Relaxed structures from a DFT study of the aqueous cleavage of the Si-N bond of Si(OH)3-NHSi(CH3)3 (a cluster model of SiCN) by water; 3 further explicit waters

They can include metastable forms and fragments. Learned potentials proposed many of the starting structures.

The reactants' complex (3 C, 21 H, 1 N, 7 O and 2 Si atoms, singlet), relaxed in B3LYP-D4 in a continuum of water:
34
pbc="F F F"
C -3.232 1.458 -0.058
Si -1.486 1.4 0.612
C -1.417 0.247 2.078
C -0.899 3.11 1.077
N -0.364 0.824 -0.637
Si -0.527 -0.582 -1.625
O -0.844 -1.864 -0.662
O -1.739 -0.5 -2.739
O 0.787 -0.76 -2.581
O 1.004 -2.321 1.247
O 3.196 -0.895 -1.297
O 2.916 -3.496 -0.41
O 2.021 0.277 0.842
H -3.929 1.853 0.7
H -3.583 0.452 -0.342
H -3.293 2.104 -0.949
H -2.104 0.603 2.864
H -0.403 0.2 2.506
H -1.72 -0.774 1.801
H -1.55 3.547 1.852
H -0.911 3.785 0.205
H 0.13 3.081 1.473
H 1.195 0.568 0.373
H -0.205 -2.051 0.08
H -2.641 -0.355 -2.418
H 1.683 -0.794 -2.164
H 0.01 1.611 -1.176
H 1.399 -1.425 1.31
H 2.5 -4.015 -1.115
H 3.981 -0.474 -1.678
H 1.667 -2.833 0.727
H 3.109 -2.62 -0.82
H 2.961 -0.376 -0.487
H 2.287 1.014 1.411

The products' complex (3 C, 21 H, 1 N, 7 O and 2 Si atoms, singlet), relaxed in B3LYP-D4 in a continuum of water:
34
pbc="F F F"
C -1.67 3.797 -1.048
Si -0.719 2.279 -0.509
C -1.65 1.366 0.826
C 1.004 2.749 0.032
N -0.523 1.131 -1.844
Si -0.115 -2.471 -1.071
O -1.379 -2.436 -0.034
O 0.736 -1.074 -1.035
O -0.848 -2.74 -2.515
O 1.725 -0.757 1.51
O -0.616 -1.837 2.512
O 2.723 -3.31 1.226
O 0.929 -3.691 -0.777
H -1.788 4.504 -0.21
H -1.147 4.323 -1.865
H -2.677 3.526 -1.408
H -1.845 2.027 1.687
H -1.078 0.496 1.184
H -2.622 1.005 0.451
H 1.557 3.231 -0.792
H 1.575 1.865 0.356
H 0.966 3.46 0.873
H 0.026 1.488 -2.63
H -1.166 -2.234 0.914
H 0.252 -0.216 -1.338
H -0.29 -2.815 -3.303
H 1.438 -0.699 0.566
H 2.153 0.087 1.72
H -1.405 0.788 -2.233
H 0.245 -1.401 2.314
H 2.494 -2.382 1.468
H -0.385 -2.636 3.01
H 1.595 -3.589 -0.047
H 2.506 -3.837 2.01

An intermediate (3 C, 21 H, 1 N, 7 O and 2 Si atoms, singlet), relaxed in B3LYP-D4 in a continuum of water:
34
pbc="F F F"
C -2.174 -1.746 0.216
Si -0.925 -0.835 1.26
C -1.766 0.065 2.655
C 0.402 -1.993 1.854
N -0.219 0.448 0.165
Si 1.614 1.175 0.355
O 1.248 1.365 1.975
O 3.209 1.826 0.582
O 1.111 2.353 -0.754
O -1.291 -0.445 -3.041
O -0.682 2.213 -2.81
O 0.943 -1.93 -2.233
O 2.125 -0.294 -0.295
H -2.93 -1.056 -0.194
H -2.698 -2.502 0.825
H -1.686 -2.264 -0.625
H -2.318 -0.656 3.28
H -2.492 0.799 2.268
H -1.045 0.594 3.295
H 0.874 -2.528 1.017
H 1.185 -1.467 2.42
H -0.061 -2.741 2.52
H -0.846 1.259 0.211
H 1.976 1.746 2.485
H 3.766 1.867 -0.207
H 1.772 3.041 -0.917
H -1.101 0.524 -2.968
H -2.05 -0.598 -2.459
H -0.236 2.547 -3.603
H -0.012 2.287 -2.086
H 0.154 -1.415 -2.513
H 1.369 -1.369 -1.55
H 3.087 -0.398 -0.322
H -0.304 0.129 -0.807

An intermediate (3 C, 21 H, 1 N, 7 O and 2 Si atoms, singlet), relaxed in B3LYP-D4 in a continuum of water:
34
pbc="F F F"
C 1.664 -1.91 0.62
Si 0.738 -1.309 2.113
C -0.046 -2.723 3.039
C 1.769 -0.254 3.244
N -0.683 -0.269 1.578
Si -0.634 0.897 0.05
O -0.784 -0.377 -0.959
O 0.851 1.463 0.529
O -2.003 1.656 0.62
O -0.787 -0.126 -3.529
O -2.539 1.69 -3.099
O -0.59 2.175 -1.414
O 1.209 1.433 -3.171
H 2.495 -2.553 0.957
H 2.085 -1.079 0.036
H 1.016 -2.509 -0.038
H -0.631 -2.359 3.899
H -0.718 -3.302 2.385
H 0.731 -3.406 3.42
H 2.553 -0.875 3.709
H 1.153 0.172 4.052
H 2.257 0.57 2.704
H -0.96 0.302 2.386
H -1.488 -0.887 1.425
H 1.218 2.215 0.044
H -2.314 2.43 0.13
H -0.848 -0.942 -4.045
H 1.323 2.038 -3.919
H -1.94 0.922 -3.416
H -2.593 2.31 -3.841
H -1.4 2.121 -2.018
H -0.784 -0.29 -1.979
H 0.498 0.755 -3.461
H 0.182 2.021 -2.051
